Relaxed surfaces of CrAg7O12 (F-43m)

Miller indices refer to the conventional cell with roughly a = 10.0 Å. A slab's termination, or an adsorbate's site, needn't be the most stable one. Unless it was free, the lattice is the bulk crystal's, which may come from another functional.

A (111) slab (14 Ag, 2 Cr and 24 O atoms), relaxed in r2SCAN with the first 19 atoms held:
40
Lattice="7.0826 0 0 -3.5413 6.1337 0 0 0 24.413" pbc="T T F"
O -1.538 3.201 9.817
O 1.538 3.201 9.817
O 0 5.865 9.817
Ag 3.541 2.045 10.634
Ag 0 2.055 10.627
Ag -1.761 5.106 10.627
Ag 1.761 5.106 10.627
O 1.592 0.919 11.43
O 5.491 0.919 11.43
O 3.541 4.295 11.43
O 0 2.554 12.983
O -1.33 4.857 12.983
O 1.33 4.857 12.983
O 3.541 2.045 13.087
Ag 1.78 1.028 13.533
Ag 5.303 1.028 13.533
Cr 0 4.089 13.526
Ag 3.541 4.078 13.533
O 0 0 14.03
O 1.365 0.788 6.848
O 5.718 0.788 6.848
O 3.541 4.557 6.848
O 0 4.089 7.28
Cr 0 0 7.355
Ag -1.767 3.069 7.681
Ag 1.767 3.069 7.681
Ag 0 6.129 7.681
O 3.541 2.045 8.029
O 0 0 8.992
O 0 4.089 15.13
O 1.996 1.152 15.633
O 5.087 1.152 15.633
O 3.541 3.829 15.633
Ag -1.755 3.076 16.392
Ag 1.755 3.076 16.392
Ag 0 6.116 16.392
Ag 0 0 16.457
O 0 2.249 17.066
O -1.594 5.009 17.066
O 1.594 5.009 17.066

A (111) slab (14 Ag, 2 Cr and 24 O atoms), relaxed in r2SCAN with the first 16 atoms held:
40
Lattice="7.0826 0 0 -3.5413 6.1337 0 0 0 25.5206" pbc="T T F"
Cr 0 0 10.909
Ag -1.761 3.072 10.917
Ag 1.761 3.072 10.917
Ag 0 6.123 10.917
O 3.541 2.045 11.413
O 0 0 12.538
O -1.538 3.201 12.983
O 1.538 3.201 12.983
O 0 5.865 12.983
Ag 3.541 2.045 13.801
Ag 0 2.055 13.793
Ag -1.761 5.106 13.793
Ag 1.761 5.106 13.793
O 1.592 0.919 14.596
O 5.491 0.919 14.596
O 3.541 4.295 14.596
O 0 1.785 7.418
O -1.995 5.241 7.418
O 1.995 5.241 7.418
Ag 1.75 1.01 8.043
Ag 5.333 1.01 8.043
Ag 0 4.089 7.997
Ag 3.541 4.113 8.043
O 3.541 0.253 8.745
O 1.989 2.941 8.745
O 5.093 2.941 8.745
O 1.338 0.772 10.396
O 5.745 0.772 10.396
O 3.541 4.589 10.396
O 0 4.089 10.492
Ag 1.745 1.008 16.805
Ag 5.337 1.008 16.805
O 3.541 2.045 16.786
Ag 3.541 4.118 16.805
O 0 0 16.97
O 0 2.53 16.979
O -1.351 4.869 16.979
O 1.351 4.869 16.979
Cr 0 4.089 17.579
O 0 4.089 19.154

A (110) slab (21 Ag, 3 Cr and 36 O atoms), relaxed in r2SCAN:
60
Lattice="7.0826 0 0 0 10.0163 0 0 0 25.3812" pbc="T T F"
O 0 8.979 7.214
Ag 1.701 7.605 7.816
Ag 5.382 7.605 7.816
O 3.541 8.575 7.757
O 0 6.497 7.905
O 1.366 0.922 8.524
O 5.716 0.922 8.524
Cr 0 0.041 8.554
Ag 3.541 0.04 9.156
O 1.954 3.64 9.221
O 5.129 3.64 9.221
Ag 0 4.919 9.278
Ag 3.541 4.902 9.265
O 2.067 6.275 9.35
O 5.016 6.275 9.35
O 0 9.189 9.944
O 3.541 1.383 10.708
O 3.541 8.583 10.841
Ag 1.751 2.483 10.883
Ag 5.332 2.483 10.883
Ag 1.765 7.549 10.984
Ag 5.318 7.549 10.984
O 0 3.58 11.082
O 0 6.53 11.174
O 3.541 3.979 11.408
Ag 3.541 0.05 12.691
Ag 0 0.067 12.691
O 1.519 1.421 12.691
O 5.564 1.421 12.691
Ag 0 5.017 12.691
Cr 3.541 4.959 12.691
O 2.204 5.898 12.691
O 4.879 5.898 12.691
O 1.512 8.735 12.691
O 5.57 8.735 12.691
O 3.541 3.979 13.974
O 0 6.53 14.207
O 0 3.58 14.299
Ag 1.765 7.549 14.398
Ag 5.318 7.549 14.398
Ag 1.751 2.483 14.498
Ag 5.332 2.483 14.498
O 3.541 8.583 14.54
O 3.541 1.383 14.673
O 0 9.189 15.437
O 2.067 6.275 16.031
O 5.016 6.275 16.031
Ag 0 4.919 16.104
Ag 3.541 4.902 16.116
Ag 3.541 0.04 16.225
O 1.954 3.64 16.161
O 5.129 3.64 16.161
Cr 0 0.041 16.827
O 1.366 0.922 16.857
O 5.716 0.922 16.857
O 0 6.497 17.477
Ag 1.701 7.605 17.565
Ag 5.382 7.605 17.565
O 3.541 8.575 17.624
O 0 8.979 18.167

A (331) slab (35 Ag, 5 Cr and 60 O atoms), relaxed in r2SCAN with the first 42 atoms held:
100
Lattice="7.0826 0 0 3.5413 15.4361 0 0 0 27.494" pbc="T T F"
O 2.003 7.878 11.494
O 5.08 7.878 11.494
Ag 3.541 6.512 11.816
Ag 7.083 6.499 11.819
Ag 5.321 14.22 11.828
Ag 8.844 14.22 11.828
O 7.083 15.33 11.796
O 7.083 0.405 11.89
O 3.541 13.081 11.904
O 1.949 5.158 12.135
O 5.133 5.158 12.135
O 7.083 10.764 12.18
O 3.541 10.348 12.492
O 1.33 2.54 12.752
O 5.753 2.54 12.752
Ag 3.541 1.612 12.971
Cr 7.083 1.625 12.968
Ag 5.303 9.341 12.959
Ag 8.863 9.341 12.959
O 7.083 8.288 13.4
O 5.544 13.565 13.792
O 8.621 13.565 13.792
Ag 1.761 4.47 14.126
Ag 5.321 4.47 14.126
O 7.083 5.58 14.094
Ag 3.541 12.186 14.117
Ag 7.083 12.199 14.114
O 3.541 3.332 14.201
O 3.541 6.092 14.188
O 5.491 10.845 14.433
O 8.675 10.845 14.433
O 7.083 1.015 14.478
O 3.541 0.599 14.79
O 2.212 8.227 15.05
O 4.871 8.227 15.05
Cr 3.541 7.312 15.266
Ag 7.083 7.299 15.269
Ag 5.321 15.028 15.257
Ag 8.844 15.028 15.257
O 3.541 13.975 15.698
O 1.538 3.816 16.09
O 5.544 3.816 16.09
O 3.541 4.651 6.85
O 7.083 4.079 7.274
Ag 1.84 3.198 7.609
Ag 5.242 3.198 7.609
O 2.183 6.866 7.76
O 4.899 6.866 7.76
O 3.541 2.159 7.881
Cr 3.541 5.952 7.93
Ag 7.083 5.757 8.42
O 1.491 2.123 9.341
O 5.591 2.123 9.341
O 3.541 5.327 9.437
O 7.083 7.449 9.49
Ag 5.282 8.531 9.456
Ag 8.883 8.531 9.456
O 3.541 9.663 9.497
O 7.083 10.005 9.535
Ag 3.541 0.791 9.602
Ag 7.083 0.767 9.617
O 5.157 14.99 9.936
O 9.008 14.99 9.936
O 7.083 4.645 10.274
O 5.723 12.149 10.325
O 8.442 12.149 10.325
Cr 7.083 11.278 10.591
Ag 3.541 11.425 10.59
Ag 1.766 3.675 10.714
Ag 5.316 3.675 10.714
O 3.541 2.726 11.155
O 3.541 11.19 16.296
Ag 3.541 2.386 16.439
Ag 7.083 2.444 16.359
O 7.083 9.09 16.381
Ag 5.302 10.124 16.369
Ag 8.863 10.124 16.369
O 1.616 1.187 16.556
O 5.467 1.187 16.556
O 3.541 6.642 16.729
O 7.083 11.997 16.906
O 7.083 6.255 17.162
Ag 3.541 13.029 17.522
Ag 1.793 5.221 17.563
Ag 5.29 5.221 17.563
O 3.541 4.18 17.851
O 5.718 14.026 17.894
O 8.447 14.026 17.894
Cr 7.083 13.157 18.063
O 5.014 9.218 18.26
O 9.151 9.218 18.26
Ag 7.083 7.947 18.59
Ag 3.541 7.891 18.679
O 1.985 6.633 19
O 5.097 6.633 19
O 3.541 11.898 19.218
Ag 5.38 10.923 19.369
Ag 8.785 10.923 19.369
O 7.083 9.822 19.515
O 7.083 12.398 19.607

A (100) slab (21 Ag, 3 Cr and 36 O atoms), relaxed in r2SCAN with the first 30 atoms held:
60
Lattice="7.0826 0 0 0 7.0826 0 0 0 30.3646" pbc="T T F"
O 2.003 0 11.732
O 5.08 0 11.732
O 0 1.949 11.77
O 0 5.133 11.77
O 2.212 3.541 12.208
O 4.871 3.541 12.208
Ag 0 0 13.148
Ag 3.541 0 13.135
Cr 3.541 3.541 13.148
Ag 0 3.541 13.162
O 3.541 2.212 14.089
O 3.541 4.871 14.089
O 1.949 0 14.527
O 5.133 0 14.527
O 0 2.003 14.565
O 0 5.08 14.565
Ag 1.761 1.78 15.652
Ag 5.321 1.78 15.652
Ag 1.761 5.303 15.652
Ag 5.321 5.303 15.652
O 1.538 3.541 16.74
O 5.544 3.541 16.74
O 3.541 1.592 16.778
O 3.541 5.491 16.778
O 1.33 0 17.216
O 5.753 0 17.216
Ag 0 3.541 18.143
Cr 0 0 18.156
Ag 3.541 0 18.17
Ag 3.541 3.541 18.156
O 1.374 0 6.934
O 5.708 0 6.934
Cr 0 0 7.802
Ag 3.541 0 8.034
Ag 0 3.541 8.453
O 0 1.359 8.788
O 0 5.723 8.788
O 3.541 1.459 9.648
O 3.541 5.624 9.648
O 1.73 3.541 9.66
O 5.352 3.541 9.66
Ag 1.822 1.764 10.666
Ag 5.26 1.764 10.666
Ag 1.822 5.318 10.666
Ag 5.26 5.318 10.666
O 0 1.334 19.096
O 0 5.749 19.096
O 3.541 1.571 19.605
O 1.644 3.541 19.625
O 5.439 3.541 19.625
O 3.541 5.512 19.605
Ag 1.812 1.807 20.677
Ag 5.271 1.807 20.677
Ag 1.812 5.276 20.677
Ag 5.271 5.276 20.677
O 1.979 0 21.713
O 5.104 0 21.713
O 0 1.984 21.772
O 0 5.099 21.772
Ag 0 0 21.969
